Relaxed structures from a DFT study of the aqueous cleavage of the Si-Ge bond of SiH(GeH3)F-GeH3 (a cluster model of SiGe) by water; 3 further explicit waters

They can include metastable forms and fragments. Learned potentials proposed many of the starting structures.

The reactants' complex (1 F, 2 Ge, 15 H, 4 O and 1 Si atoms, singlet), relaxed in B3LYP-D4 in a continuum of water:
23
pbc="F F F"
F -1.471 3.624 0.293
Si -1.259 1.991 0.03
Ge 1.065 1.813 -0.516
Ge -1.915 0.98 2.098
O 0.595 -1.326 -2.509
O 0.412 -2.073 1.315
O 2.295 -2.443 -0.657
O -1.093 -0.657 -0.489
H -2.184 1.742 -1.098
H 1.72 0.61 0.186
H 1.793 3.095 -0.055
H 1.287 1.667 -2.037
H -2.51 2.043 3.049
H -2.973 -0.122 1.885
H -0.696 0.348 2.799
H 0.986 -0.5 -2.833
H -0.559 -0.879 -1.298
H 0.634 -1.469 2.04
H 1.709 -2.306 0.129
H 3.073 -1.889 -0.489
H 1.283 -1.714 -1.91
H -0.203 -1.555 0.74
H -1.989 -0.979 -0.67

The products' complex (1 F, 2 Ge, 15 H, 4 O and 1 Si atoms, singlet), relaxed in B3LYP-D4 in a continuum of water:
23
pbc="F F F"
F -1.067 -3.584 0.982
Si -0.645 -2.315 0.039
Ge 1.711 -2.48 -0.346
Ge 0.66 1.148 -2.047
O -1.066 -0.942 0.818
O -2.418 1.354 0.048
O -0.493 2.805 1.384
O 0.613 0.468 2.251
H -1.51 -2.436 -1.154
H 2.15 -3.957 -0.361
H 2.477 -1.744 0.771
H 2.08 -1.842 -1.698
H -0.371 0.029 -2.276
H -0.043 2.514 -2.124
H 1.308 0.974 -0.666
H 0.298 1.372 1.988
H -2.009 0.475 0.22
H 1.743 1.067 -3.138
H -2.363 1.472 -0.913
H -0.925 3.319 2.083
H -1.231 2.377 0.883
H 1.496 0.38 1.86
H -0.395 -0.456 1.396

An intermediate (1 F, 2 Ge, 15 H, 4 O and 1 Si atoms, singlet), relaxed in B3LYP-D4 in a continuum of water:
23
pbc="F F F"
F 1.27 0.566 -3.251
Si 1.082 -0.05 -1.583
Ge -1.257 0.472 -1.747
Ge 2.552 1.637 -0.708
O -0.172 0.766 2.061
O -2.102 -0.768 2.363
O -1.2 -2.364 0.664
O 0.824 -0.741 0.144
H 1.636 -1.361 -2.024
H -2.068 0.413 -0.431
H -1.986 -0.467 -2.744
H -1.457 1.902 -2.314
H 1.756 2.702 0.093
H 3.368 2.424 -1.766
H 3.581 1.059 0.3
H 0.267 0.257 1.307
H -0.403 1.634 1.693
H -2.933 -0.378 2.04
H -1.334 -0.027 2.278
H -1.802 -1.507 1.667
H -0.868 -3.192 1.046
H -0.386 -1.825 0.415
H 1.628 -1.153 0.498

An intermediate (1 F, 2 Ge, 15 H, 4 O and 1 Si atoms, singlet), relaxed in B3LYP-D4 in a continuum of water:
23
pbc="F F F"
F 0.185 -2.354 3.106
Si -0.748 -1.425 2.14
Ge -0.657 0.816 2.963
Ge 2.215 0.315 -0.467
O -1.101 1.868 -0.892
O 0.327 -0.87 -3.392
O -0.183 -1.572 0.6
O -1.405 -0.587 -1.531
H -2.088 -2.049 2.156
H 0.751 1.409 2.781
H -1.032 0.849 4.458
H -1.669 1.681 2.186
H 1.621 1.803 -0.599
H 2.48 0.165 -2.046
H 3.696 0.792 -0.127
H -1.488 2.034 -0.016
H -0.132 1.933 -0.751
H 0.495 -1.796 -3.631
H 1.16 -0.556 -2.98
H 0.671 -1.059 0.356
H -1.032 -1.069 -0.731
H -1.335 0.415 -1.285
H -0.733 -0.742 -2.299

A reactant or product on its own (1 F, 1 Ge, 5 H, 1 O and 1 Si atoms, singlet), relaxed in B3LYP-D4 in a continuum of water:
9
pbc="F F F"
O -1.27 -1.432 0.838
Si 0.224 -0.957 0.343
F 1.187 -0.838 1.659
Ge 0.244 1.176 -0.73
H -1.886 -0.783 1.214
H 0.757 -2.094 -0.434
H 1.685 1.554 -1.12
H -0.316 2.243 0.229
H -0.627 1.131 -1.999
